Relaxed surfaces of C11V16Cd8 (R-3m)

Miller indices refer to the conventional cell with roughly a = 5.9 Å, c = 42.8 Å. A slab's termination, or an adsorbate's site, needn't be the most stable one. Unless it was free, the lattice is the bulk crystal's, which may come from another functional.

A (0001) slab (11 C, 8 Cd and 16 V atoms), relaxed in r2SCAN:
35
Lattice="5.9153 0 0 -2.9576 5.1228 0 0 0 26.1707" pbc="T T F"
Cd 0 0 7.275
Cd -1.476 2.563 7.289
Cd 1.476 2.563 7.289
Cd 0 5.12 7.289
V 1.463 0.845 9.661
V 4.452 0.845 9.661
V 0 3.415 9.709
V 2.958 3.433 9.661
C 0 1.718 10.676
C 2.958 1.708 10.673
C -1.47 4.264 10.676
C 1.47 4.264 10.676
V 2.958 0.081 11.858
V 1.549 2.521 11.858
V 4.366 2.521 11.858
V 0 0 11.957
C 1.479 0.854 13.085
C 4.436 0.854 13.085
C 2.958 3.415 13.085
V 2.958 1.708 14.214
V 0 1.626 14.313
V -1.549 4.31 14.313
V 1.549 4.31 14.313
C 0 0 15.498
C -1.47 2.567 15.494
C 1.47 2.567 15.494
C 0 5.112 15.494
V 1.494 0.863 16.51
V 4.421 0.863 16.51
V 0 3.415 16.462
V 2.958 3.397 16.51
Cd 0 1.71 18.882
Cd 2.958 1.708 18.896
Cd -1.476 4.268 18.882
Cd 1.476 4.268 18.882

A (0001) slab with O added as an adsorbate (11 C, 8 Cd, 1 O and 16 V atoms), relaxed in r2SCAN with the first 23 atoms held:
36
Lattice="5.9153 0 0 -2.9576 5.1228 0 0 0 26.1707" pbc="T T F"
Cd 0 0 6.025
Cd -1.476 2.563 6.039
Cd 1.476 2.563 6.039
Cd 0 5.12 6.039
V 1.463 0.845 8.411
V 4.452 0.845 8.411
V 2.958 3.433 8.411
V 0 3.415 8.459
C 0 1.718 9.426
C 2.958 1.708 9.423
C -1.47 4.264 9.426
C 1.47 4.264 9.426
V 2.958 0.081 10.608
V 1.549 2.521 10.608
V 4.366 2.521 10.608
V 0 0 10.707
C 1.479 0.854 11.835
C 4.436 0.854 11.835
C 2.958 3.415 11.835
V 2.958 1.708 12.964
V 0 1.626 13.063
V -1.549 4.31 13.063
V 1.549 4.31 13.063
C -1.474 2.564 14.246
C 1.474 2.564 14.246
C 0 5.117 14.246
C 0 0 14.252
V 0 3.415 15.193
V 1.487 0.859 15.269
V 4.428 0.859 15.269
V 2.958 3.405 15.269
Cd 2.957 1.708 17.555
Cd -0.001 1.656 17.687
Cd -1.527 4.297 17.686
Cd 1.523 4.296 17.687
O -0.002 3.417 18.918

A (0001) slab with O added as an adsorbate (11 C, 8 Cd, 1 O and 16 V atoms), relaxed in r2SCAN with the first 23 atoms held:
36
Lattice="5.9153 0 0 -2.9576 5.1228 0 0 0 26.1707" pbc="T T F"
Cd 0 0 6.025
Cd -1.476 2.563 6.039
Cd 1.476 2.563 6.039
Cd 0 5.12 6.039
V 1.463 0.845 8.411
V 4.452 0.845 8.411
V 2.958 3.433 8.411
V 0 3.415 8.459
C 0 1.718 9.426
C 2.958 1.708 9.423
C -1.47 4.264 9.426
C 1.47 4.264 9.426
V 2.958 0.081 10.608
V 1.549 2.521 10.608
V 4.366 2.521 10.608
V 0 0 10.707
C 1.479 0.854 11.835
C 4.436 0.854 11.835
C 2.958 3.415 11.835
V 2.958 1.708 12.964
V 0 1.626 13.063
V -1.549 4.31 13.063
V 1.549 4.31 13.063
C 0.01 0.005 14.249
C -1.471 2.566 14.233
C 1.468 2.555 14.248
C -0.011 5.116 14.248
V 4.42 0.864 15.241
V -0.003 3.413 15.194
V 2.958 3.396 15.241
V 1.496 0.864 15.327
Cd 1.464 4.26 17.502
Cd 0.021 1.688 17.702
Cd 2.922 1.686 17.708
Cd -1.484 4.296 17.702
O 4.428 2.556 18.978

A (0001) slab (11 C, 8 Cd and 16 V atoms), relaxed in HSE06+D4 with the first 23 atoms held:
35
Lattice="5.9153 0 0 -2.9576 5.1228 0 0 0 26.1707" pbc="T T F"
Cd 0 0 6.025
Cd -1.476 2.563 6.039
Cd 1.476 2.563 6.039
Cd 0 5.12 6.039
V 1.463 0.845 8.411
V 4.452 0.845 8.411
V 2.958 3.433 8.411
V 0 3.415 8.459
C 0 1.718 9.426
C 2.958 1.708 9.423
C -1.47 4.264 9.426
C 1.47 4.264 9.426
V 2.958 0.081 10.608
V 1.549 2.521 10.608
V 4.366 2.521 10.608
V 0 0 10.707
C 1.479 0.854 11.835
C 4.436 0.854 11.835
C 2.958 3.415 11.835
V 2.958 1.708 12.964
V 0 1.626 13.063
V -1.549 4.31 13.063
V 1.549 4.31 13.063
C 0 0 14.22
C -1.468 2.568 14.217
C 1.468 2.568 14.217
C 0 5.11 14.217
V 1.495 0.863 15.206
V 4.421 0.863 15.206
V 0 3.415 15.162
V 2.958 3.397 15.206
Cd 0 1.71 17.564
Cd 2.958 1.708 17.584
Cd -1.477 4.268 17.564
Cd 1.477 4.268 17.564

A (0001) slab with O added as an adsorbate (11 C, 8 Cd, 1 O and 16 V atoms), relaxed in HSE06+D4 with the first 23 atoms held:
36
Lattice="5.9153 0 0 -2.9576 5.1228 0 0 0 26.1707" pbc="T T F"
Cd 0 0 6.025
Cd -1.476 2.563 6.039
Cd 1.476 2.563 6.039
Cd 0 5.12 6.039
V 1.463 0.845 8.411
V 4.452 0.845 8.411
V 2.958 3.433 8.411
V 0 3.415 8.459
C 0 1.718 9.426
C 2.958 1.708 9.423
C -1.47 4.264 9.426
C 1.47 4.264 9.426
V 2.958 0.081 10.608
V 1.549 2.521 10.608
V 4.366 2.521 10.608
V 0 0 10.707
C 1.479 0.854 11.835
C 4.436 0.854 11.835
C 2.958 3.415 11.835
V 2.958 1.708 12.964
V 0 1.626 13.063
V -1.549 4.31 13.063
V 1.549 4.31 13.063
C 0 0 14.22
C -1.473 2.565 14.22
C 1.472 2.565 14.22
C 0 5.115 14.22
V 0 3.415 15.147
V 1.484 0.856 15.219
V 4.431 0.857 15.218
V 2.958 3.409 15.219
Cd 2.96 1.706 17.454
Cd 0.002 1.652 17.601
Cd -1.524 4.295 17.604
Cd 1.528 4.296 17.601
O 0.003 3.414 18.805
